Relaxed surfaces of Co8Zn9Ir15 (P3m1)

Miller indices refer to the conventional cell with roughly a = 5.4 Å, c = 16.7 Å. A slab's termination, or an adsorbate's site, needn't be the most stable one. Unless it was free, the lattice is the bulk crystal's, which may come from another functional.

A (0001) slab (8 Co, 15 Ir and 9 Zn atoms, net moment 21.4 μB), relaxed in RPBE with the first 16 atoms held:
32
Lattice="5.4879 0 0 -2.7439 4.7526 0 0 0 29.1985" pbc="T T F"
Zn 0 0 5.87
Zn 2.744 0.002 5.868
Zn 1.374 2.375 5.868
Zn 4.114 2.375 5.868
Ir 1.371 0.792 8.124
Ir 4.116 0.792 8.124
Ir 0 3.168 8.114
Ir 2.744 3.169 8.124
Co 0 0 10.2
Co -1.363 2.382 10.189
Co 1.363 2.382 10.189
Co 0 4.742 10.189
Ir 1.373 0.793 12.254
Ir 4.114 0.793 12.254
Ir 0 3.168 12.26
Ir 2.744 3.167 12.254
Zn 0 0 14.458
Zn 2.744 0.003 14.456
Zn 1.374 2.375 14.456
Zn 4.113 2.375 14.456
Ir 0 3.168 16.645
Ir 1.373 0.793 16.656
Ir 4.115 0.793 16.656
Ir 2.744 3.167 16.656
Co 0 0 18.73
Co -1.347 2.391 18.727
Co 1.347 2.391 18.727
Co 0 4.724 18.727
Ir 1.376 0.794 20.729
Ir 4.112 0.794 20.729
Ir 2.744 3.164 20.729
Zn 0 3.168 21.022

A (0001) slab with N added as an adsorbate (24 Co, 45 Ir, 1 N and 27 Zn atoms, net moment 63.7 μB), relaxed in RPBE with the first 48 atoms held:
97
Lattice="0 9.5052 0 -8.2318 4.7526 0 0 0 29.1985" pbc="T T F"
Zn 0 0 5.87
Zn -4.114 2.375 5.868
Zn -1.374 2.375 5.868
Zn -5.488 4.755 5.868
Zn -2.744 4.753 5.87
Zn 0 4.755 5.868
Zn -6.858 7.128 5.868
Zn -4.118 7.128 5.868
Zn -1.37 7.128 5.868
Zn -5.488 9.505 5.87
Zn -2.744 9.507 5.868
Zn -6.862 11.88 5.868
Ir -1.371 0.792 8.124
Ir -5.488 3.168 8.114
Ir -2.744 3.169 8.124
Ir 0 3.168 8.114
Ir -6.86 5.544 8.124
Ir -4.115 5.544 8.124
Ir -1.372 5.544 8.124
Ir -5.488 7.922 8.124
Ir -2.744 7.921 8.114
Ir 0 7.922 8.124
Ir -6.859 10.297 8.124
Ir -4.116 10.297 8.124
Co 0 0 10.2
Co -4.125 2.382 10.189
Co -1.363 2.382 10.189
Co -5.488 4.742 10.189
Co 0 4.742 10.189
Co -2.744 4.753 10.2
Co -6.869 7.134 10.189
Co -4.107 7.134 10.189
Co -1.381 7.134 10.189
Co -5.488 9.505 10.2
Co -2.744 9.495 10.189
Co -6.851 11.887 10.189
Ir -1.373 0.793 12.254
Ir -5.488 3.168 12.26
Ir -2.744 3.167 12.254
Ir 0 3.168 12.26
Ir -6.858 5.546 12.254
Ir -4.117 5.546 12.254
Ir -1.37 5.546 12.254
Ir -5.488 7.919 12.254
Ir -2.744 7.921 12.26
Ir 0 7.919 12.254
Ir -6.861 10.298 12.254
Ir -4.114 10.298 12.254
Zn -1.376 2.376 14.448
Zn -5.49 4.757 14.448
Zn -1.372 7.129 14.448
Zn -0.002 0.001 14.45
Zn -2.746 4.754 14.45
Zn 0.001 4.755 14.452
Zn -6.859 7.132 14.452
Zn -4.12 7.132 14.452
Zn -5.49 9.507 14.453
Zn -2.749 9.507 14.452
Zn -6.862 11.88 14.452
Zn -4.118 11.88 14.452
Ir -5.493 3.176 16.639
Ir -2.751 3.168 16.641
Ir -0.009 3.169 16.639
Ir -1.373 5.548 16.638
Ir -6.863 5.551 16.641
Ir -4.122 5.55 16.638
Ir -2.745 7.921 16.642
Ir -0.003 7.921 16.638
Ir -1.38 10.3 16.638
Ir -5.492 7.928 16.652
Ir -6.862 10.298 16.654
Ir -4.124 10.298 16.652
Co -1.377 2.377 18.697
Co -5.491 4.756 18.697
Co -2.75 4.76 18.7
Co -1.378 7.132 18.7
Co -6.875 7.167 18.71
Co -4.115 7.162 18.712
Co -8.221 9.487 18.711
Co -5.494 9.509 18.741
Co -2.772 9.488 18.712
Co -0.009 9.507 18.7
Co -6.839 11.881 18.711
Co -4.157 11.876 18.71
Ir -2.775 3.184 20.705
Ir -1.375 5.519 20.713
Ir -6.889 5.563 20.705
Ir -4.097 5.565 20.711
Ir -1.38 10.271 20.711
Ir -8.211 12.689 20.713
Ir -5.494 7.836 20.812
Ir -6.941 10.344 20.808
Ir -4.045 10.345 20.812
Zn -0.071 3.132 20.951
Zn -5.492 3.248 20.951
Zn -2.683 7.886 20.957
N -5.494 9.509 21.806

A (0001) slab with O added as an adsorbate (24 Co, 45 Ir, 1 O and 27 Zn atoms, net moment 65.1 μB), relaxed in RPBE with the first 48 atoms held:
97
Lattice="0 9.5052 0 -8.2318 4.7526 0 0 0 29.1985" pbc="T T F"
Zn -5.488 3.168 5.681
Zn 0 3.168 5.681
Zn -2.744 7.921 5.681
Ir -1.376 0.794 5.967
Ir -2.744 3.164 5.967
Ir -6.856 5.547 5.967
Ir -4.12 5.547 5.967
Ir -1.368 5.547 5.967
Ir -5.488 7.916 5.967
Ir 0 7.916 5.967
Ir -6.864 10.3 5.967
Ir -4.112 10.3 5.967
Co 0 0 7.966
Co -4.137 2.388 7.971
Co -1.351 2.388 7.971
Co -5.488 4.728 7.971
Co 0 4.728 7.971
Co -2.744 4.753 7.966
Co -6.881 7.141 7.971
Co -4.095 7.141 7.971
Co -1.393 7.141 7.971
Co -5.488 9.505 7.966
Co -2.744 9.481 7.971
Co -6.839 11.894 7.971
Ir -1.367 0.789 10.044
Ir -5.488 3.168 10.044
Ir -2.744 3.174 10.044
Ir 0 3.168 10.044
Ir -6.865 5.542 10.044
Ir -4.111 5.542 10.044
Ir -1.377 5.542 10.044
Ir -5.488 7.927 10.044
Ir -2.744 7.921 10.044
Ir 0 7.927 10.044
Ir -6.855 10.294 10.044
Ir -4.121 10.294 10.044
Zn 0 0 12.249
Zn -4.115 2.376 12.241
Zn -1.373 2.376 12.241
Zn -5.488 4.753 12.241
Zn -2.744 4.753 12.249
Zn 0 4.753 12.241
Zn -6.859 7.128 12.241
Zn -4.117 7.128 12.241
Zn -1.371 7.128 12.241
Zn -5.488 9.505 12.249
Zn -2.744 9.506 12.241
Zn -6.861 11.881 12.241
Ir -1.372 0.792 14.448
Ir -5.488 3.168 14.441
Ir -2.746 3.167 14.44
Ir -6.86 5.547 14.44
Ir -4.116 5.545 14.439
Ir -1.372 5.545 14.446
Ir -8.23 7.92 14.436
Ir -5.488 7.92 14.446
Ir -2.742 7.92 14.436
Ir -0.002 7.92 14.44
Ir -6.86 10.297 14.439
Ir -4.115 10.3 14.44
Co -4.115 2.376 16.513
Co -1.37 2.393 16.509
Co -8.218 4.745 16.509
Co -2.753 4.742 16.502
Co -5.492 4.764 16.502
Co -6.864 7.128 16.513
Co -4.101 7.127 16.502
Co -1.374 7.133 16.513
Co -8.223 9.494 16.502
Co -5.483 9.518 16.502
Co -2.757 9.496 16.509
Co -6.872 11.879 16.502
Ir -1.372 0.792 18.54
Ir -5.499 3.175 18.548
Ir -1.372 5.533 18.548
Ir -5.478 7.927 18.548
Ir -2.738 3.16 18.593
Ir -0.006 3.16 18.595
Ir -6.87 5.544 18.593
Ir -4.116 5.545 18.56
Ir -2.74 7.931 18.595
Ir -0.004 7.93 18.593
Ir -6.86 10.297 18.56
Ir -4.106 10.296 18.593
Zn -4.197 2.423 20.778
Zn -5.48 4.77 20.819
Zn -2.763 4.752 20.818
Zn -1.372 7.036 20.779
Zn -4.106 7.113 20.819
Zn -6.779 7.175 20.779
Zn -8.213 9.505 20.819
Zn -5.496 9.522 20.818
Zn -6.871 11.866 20.819
Zn -1.372 2.487 20.882
Zn -8.138 4.698 20.88
Zn -2.84 9.45 20.882
O -1.373 0.793 21.868

A (0001) slab with O added as an adsorbate (24 Co, 45 Ir, 1 O and 27 Zn atoms, net moment 65 μB), relaxed in RPBE with the first 48 atoms held:
97
Lattice="0 9.5052 0 -8.2318 4.7526 0 0 0 29.1985" pbc="T T F"
Zn -5.488 3.168 5.681
Zn 0 3.168 5.681
Zn -2.744 7.921 5.681
Ir -1.376 0.794 5.967
Ir -2.744 3.164 5.967
Ir -6.856 5.547 5.967
Ir -4.12 5.547 5.967
Ir -1.368 5.547 5.967
Ir -5.488 7.916 5.967
Ir 0 7.916 5.967
Ir -6.864 10.3 5.967
Ir -4.112 10.3 5.967
Co 0 0 7.966
Co -4.137 2.388 7.971
Co -1.351 2.388 7.971
Co -5.488 4.728 7.971
Co 0 4.728 7.971
Co -2.744 4.753 7.966
Co -6.881 7.141 7.971
Co -4.095 7.141 7.971
Co -1.393 7.141 7.971
Co -5.488 9.505 7.966
Co -2.744 9.481 7.971
Co -6.839 11.894 7.971
Ir -1.367 0.789 10.044
Ir -5.488 3.168 10.044
Ir -2.744 3.174 10.044
Ir 0 3.168 10.044
Ir -6.865 5.542 10.044
Ir -4.111 5.542 10.044
Ir -1.377 5.542 10.044
Ir -5.488 7.927 10.044
Ir -2.744 7.921 10.044
Ir 0 7.927 10.044
Ir -6.855 10.294 10.044
Ir -4.121 10.294 10.044
Zn 0 0 12.249
Zn -4.115 2.376 12.241
Zn -1.373 2.376 12.241
Zn -5.488 4.753 12.241
Zn -2.744 4.753 12.249
Zn 0 4.753 12.241
Zn -6.859 7.128 12.241
Zn -4.117 7.128 12.241
Zn -1.371 7.128 12.241
Zn -5.488 9.505 12.249
Zn -2.744 9.506 12.241
Zn -6.861 11.881 12.241
Ir -1.373 0.793 14.445
Ir -5.483 3.166 14.435
Ir -2.744 3.167 14.445
Ir -0.005 3.166 14.435
Ir -6.86 5.547 14.442
Ir -4.118 5.543 14.442
Ir -1.37 5.543 14.442
Ir -5.485 7.92 14.442
Ir -2.744 7.927 14.435
Ir -0.003 7.92 14.442
Ir -6.859 10.3 14.442
Ir -4.115 10.298 14.445
Co 0 0 16.502
Co -4.109 2.372 16.519
Co -1.379 2.372 16.519
Co -5.491 4.739 16.502
Co -2.744 4.753 16.502
Co -6.87 7.138 16.502
Co -4.103 7.133 16.502
Co -1.385 7.133 16.502
Co -8.229 9.492 16.502
Co -5.488 9.505 16.502
Co -2.744 9.513 16.519
Co -6.85 11.891 16.502
Ir -1.369 0.79 18.606
Ir -5.478 3.163 18.583
Ir -2.744 3.172 18.606
Ir -0.01 3.163 18.583
Ir -6.851 5.549 18.553
Ir -4.124 5.551 18.553
Ir -1.364 5.551 18.553
Ir -5.489 7.911 18.553
Ir -2.744 7.933 18.583
Ir -6.869 10.301 18.553
Ir -4.119 10.296 18.606
Ir -8.231 12.664 18.553
Zn -8.135 4.697 20.762
Zn -5.458 4.763 20.823
Zn -0.03 4.763 20.823
Zn -2.744 4.864 20.762
Zn -6.866 7.098 20.823
Zn -4.14 7.15 20.823
Zn -1.348 7.15 20.823
Zn -5.584 9.45 20.762
Zn -6.854 11.851 20.823
Zn -4.172 2.409 20.878
Zn -1.316 2.409 20.878
Zn -2.744 9.44 20.878
O -2.744 1.584 21.956

A (0001) slab with O added as an adsorbate (24 Co, 45 Ir, 1 O and 27 Zn atoms, net moment 63.5 μB), relaxed in RPBE with the first 48 atoms held:
97
Lattice="0 9.5052 0 -8.2318 4.7526 0 0 0 29.1985" pbc="T T F"
Zn 0 0 5.87
Zn -4.114 2.375 5.868
Zn -1.374 2.375 5.868
Zn -5.488 4.755 5.868
Zn -2.744 4.753 5.87
Zn 0 4.755 5.868
Zn -6.858 7.128 5.868
Zn -4.118 7.128 5.868
Zn -1.37 7.128 5.868
Zn -5.488 9.505 5.87
Zn -2.744 9.507 5.868
Zn -6.862 11.88 5.868
Ir -1.371 0.792 8.124
Ir -5.488 3.168 8.114
Ir -2.744 3.169 8.124
Ir 0 3.168 8.114
Ir -6.86 5.544 8.124
Ir -4.115 5.544 8.124
Ir -1.372 5.544 8.124
Ir -5.488 7.922 8.124
Ir -2.744 7.921 8.114
Ir 0 7.922 8.124
Ir -6.859 10.297 8.124
Ir -4.116 10.297 8.124
Co 0 0 10.2
Co -4.125 2.382 10.189
Co -1.363 2.382 10.189
Co -5.488 4.742 10.189
Co 0 4.742 10.189
Co -2.744 4.753 10.2
Co -6.869 7.134 10.189
Co -4.107 7.134 10.189
Co -1.381 7.134 10.189
Co -5.488 9.505 10.2
Co -2.744 9.495 10.189
Co -6.851 11.887 10.189
Ir -1.373 0.793 12.254
Ir -5.488 3.168 12.26
Ir -2.744 3.167 12.254
Ir 0 3.168 12.26
Ir -6.858 5.546 12.254
Ir -4.117 5.546 12.254
Ir -1.37 5.546 12.254
Ir -5.488 7.919 12.254
Ir -2.744 7.921 12.26
Ir 0 7.919 12.254
Ir -6.861 10.298 12.254
Ir -4.114 10.298 12.254
Zn 0 0 14.454
Zn -4.115 2.375 14.451
Zn -1.371 2.374 14.454
Zn -5.49 4.753 14.454
Zn -2.744 4.753 14.453
Zn 0 4.754 14.451
Zn -6.86 7.126 14.454
Zn -4.117 7.128 14.452
Zn -1.37 7.131 14.454
Zn -5.488 9.505 14.453
Zn -2.741 9.506 14.454
Zn -6.862 11.884 14.454
Ir -5.485 3.167 16.648
Ir -2.741 3.165 16.641
Ir 0 3.172 16.648
Ir -4.121 5.544 16.643
Ir -1.371 5.549 16.642
Ir -5.491 7.917 16.643
Ir -2.747 7.919 16.649
Ir -6.861 10.302 16.641
Ir -4.112 10.296 16.642
Ir -1.368 0.79 16.658
Ir -6.864 5.542 16.657
Ir 0 7.925 16.658
Co -4.122 2.379 18.701
Co -1.344 2.362 18.717
Co -5.516 4.734 18.717
Co -0.001 4.746 18.701
Co -2.744 4.751 18.701
Co -6.89 7.114 18.717
Co -4.108 7.133 18.702
Co -1.375 7.159 18.718
Co -5.489 9.506 18.701
Co -2.719 9.488 18.718
Co -6.859 11.913 18.717
Co -0.002 9.504 18.759
Ir -2.712 3.176 20.707
Ir -4.127 5.515 20.708
Ir -1.395 5.567 20.709
Ir -5.519 7.927 20.708
Ir -6.837 10.321 20.707
Ir -4.108 10.266 20.709
Ir -1.46 0.842 20.828
Ir -6.776 5.593 20.828
Ir 0 7.82 20.828
Zn -5.422 3.131 20.965
Zn 0.001 3.244 20.965
Zn -2.81 7.883 20.967
O -0.002 9.504 21.956
